Relaxed structures: amorphous Hf68Zr19Si13 oxide

A learned potential made each cell by melting and quenching, and DFT then relaxed it at 0 K.

A cell of the glass, with its volume free (Hf23O66Si4Zr6), relaxed in r2SCAN+rVV10:
99
Lattice="10.652 0 0 0 10.652 0 0 0 10.652" pbc="T T T"
O 1.407 6.974 0.051
O 9.777 1.17 0.188
Hf 8.037 2.566 0.252
O 10.259 5.03 0.441
O 7.011 5.977 0.621
O 1.548 10.591 0.595
O 7.303 0.628 0.777
O 3.458 7.957 0.916
O 6.148 2.835 1.041
O 7.499 8.722 1.005
O 3.759 2.261 1.196
O 9.273 7.091 1.169
O 1.051 2.948 1.308
Zr 1.235 8.625 1.37
O 5.137 9.861 1.384
O 4.583 4.787 1.601
Si 7.652 7.172 1.576
O 8.272 3.835 1.834
Hf 0.487 1.097 1.853
Zr 5.384 1.094 1.906
Hf 2.785 3.847 2.04
Hf 8.407 10.161 2.22
O 10.394 9.802 2.292
Hf 6.396 4.83 2.415
Hf 9.956 5.348 2.352
O 6.174 7.163 2.541
O 9.234 1.441 2.631
Hf 4.434 8.297 2.718
O 0.572 7.123 2.781
O 8.164 6.166 3.018
O 1.189 4.753 3.055
O 2.559 9.284 3.157
O 7.015 0.569 3.368
O 6.22 3.116 3.541
O 3.568 6.67 3.478
O 1.455 1.431 3.646
O 4.311 0.839 3.692
O 7.982 8.92 3.789
Zr 8.214 2.421 4.034
O 3.172 3.489 3.998
O 9.582 3.955 4.007
Hf 1.793 6.456 4.197
O 5.376 8.834 4.495
O 6.178 5.476 4.633
Hf 2.645 10.628 4.627
Hf 7.316 7.242 4.659
Hf 4.711 2.557 4.816
Zr 0.758 3.136 4.753
Hf 6.724 10.21 5.211
O 9.731 1.671 5.265
O 1.146 5.008 5.545
O 6.559 1.602 5.597
O 1.029 7.476 5.725
O 0.868 10.494 5.771
O 8.918 6.875 5.858
O 3.16 9.228 6.063
O 8.619 10.19 6.07
O 3.809 1.305 6.201
Si 5.553 5.288 6.175
Si 10.027 0.403 6.373
O 5.015 3.774 6.381
O 4.505 6.509 6.375
O 6.851 8.251 6.423
O 1.461 2.607 6.482
Hf 10.424 5.798 6.747
O 9.413 3.997 6.864
O 5.614 10.284 7.008
Hf 4.725 8.367 7.091
O 6.739 5.519 7.235
Hf 1.442 8.8 7.173
Hf 8.639 8.506 7.529
O 10.006 1.441 7.731
Hf 5.733 1.562 7.652
O 10.295 9.82 7.674
Hf 2.524 1.673 7.798
O 7.582 2.173 7.939
Si 9.061 2.806 7.895
O 10.525 7.515 7.934
O 2.917 7.823 8.286
O 2.015 10.47 8.346
O 4.115 2.613 8.63
O 0.52 5.272 8.618
O 8.333 6.94 8.943
O 7.886 9.651 8.929
O 5.47 8.029 9.11
Hf 6.654 5.829 9.192
O 1.315 2.041 9.362
O 9.351 3.301 9.428
Hf 0.259 0.128 9.515
O 5.572 0.721 9.479
O 4.695 5.459 9.468
O 6.707 3.87 9.668
Zr 10.18 6.838 9.924
Zr 0.816 3.838 10.021
Hf 3.269 6.803 9.99
Hf 6.341 9.675 10.128
Hf 4.713 3.565 10.347
O 10.581 8.906 10.272
O 2.68 4.579 10.597

A cell of the glass, with its volume free (Hf23O66Si4Zr6), relaxed in r2SCAN+rVV10:
99
Lattice="10.5895 0 0 0 10.5895 0 0 0 10.5895" pbc="T T T"
O 4.201 3.311 0.024
Hf 2.01 3.908 0.133
O 9.268 3.933 0.099
O 7.67 9.236 0.135
O 3.674 5.765 0.261
O 3.548 9.747 0.639
O 8.033 6.092 0.693
O 9.338 1.04 0.766
Hf 7.364 3.999 0.827
Hf 7.068 0.528 0.957
Hf 3.618 7.683 0.956
Si 4.435 4.56 1.051
O 5.541 7.902 1.163
Si 0.321 8.5 1.254
Hf 10.014 5.392 1.477
O 2.5 1.299 1.581
Hf 7.449 7.828 1.571
O 0.667 3.561 1.716
O 5.243 0.762 1.756
O 5.787 4.769 1.813
O 1.7 7.859 1.849
Si 3.712 0.253 1.866
Hf 0.508 1.453 1.883
O 9.687 7.603 1.899
O 3.199 4.158 2.044
O 0.209 9.922 2.005
O 7.366 2.266 2.071
O 8.668 4.463 2.708
O 7.577 9.817 2.772
O 0.799 5.663 2.991
O 3.759 7.037 3.003
O 3.48 9.989 3.207
O 6.602 6.908 3.398
O 9.708 1.189 3.458
Hf 2.036 4.068 3.595
Hf 8.306 2.722 3.727
O 1.286 2.27 3.785
Si 5.071 7.212 3.914
Zr 9.773 9.647 3.947
Hf 1.739 7.22 4.024
O 6.614 3.726 4.451
O 1.188 10.229 4.519
O 0.023 7.896 4.78
O 5.194 8.628 4.775
Hf 6.66 10.061 4.771
O 7.325 1.368 4.949
O 8.253 8.671 4.935
O 3.558 3.511 4.979
O 2.093 5.535 5.039
O 4.897 0.709 5.141
Hf 7.067 5.581 5.063
O 4.971 6.161 5.172
Zr 3.195 10.067 5.224
Zr 0.558 1.392 5.446
O 9.08 5.636 5.434
O 2.886 8.06 5.49
O 9.409 2.803 5.557
Zr 5.317 2.64 5.681
O 9.594 0.016 5.835
O 2.329 0.92 6.443
Hf 9.236 7.55 6.396
O 7.058 7.102 6.498
O 1.138 3.183 6.573
Hf 2.777 4.552 6.752
O 6.582 4.691 6.828
Hf 4.714 7.545 6.805
O 6.979 10.113 6.77
Zr 8.295 1.346 6.884
Hf 9.922 4.395 6.861
O 4.201 9.408 7.313
O 6.422 2.006 7.375
O 4.335 3.364 7.397
O 0.921 5.556 7.363
O 0.507 8.212 7.537
O 3.386 6.31 7.623
O 10.495 1.211 7.851
O 8.827 3.171 8.019
O 9.03 5.939 7.976
O 8.74 8.553 8.114
Hf 1.857 1.866 8.239
Hf 7.082 5.848 8.334
O 5.912 7.608 8.611
Hf 10.366 9.754 8.618
Hf 6.986 9.409 8.681
O 8.499 0.378 8.806
O 2.239 3.849 8.756
Zr 1.466 6.878 8.783
O 1.707 10.42 8.932
O 3.673 1.401 8.979
Hf 5.403 2.517 9.045
Hf 3.656 9.985 9.189
O 5.731 0.129 9.634
O 6.349 4.457 9.598
O 2.967 8.002 9.583
Hf 9.399 2.169 9.709
O 0.864 2.226 10.158
O 7.18 2.208 10.228
O 0.232 8.517 10.222
O 0.909 5.657 10.479
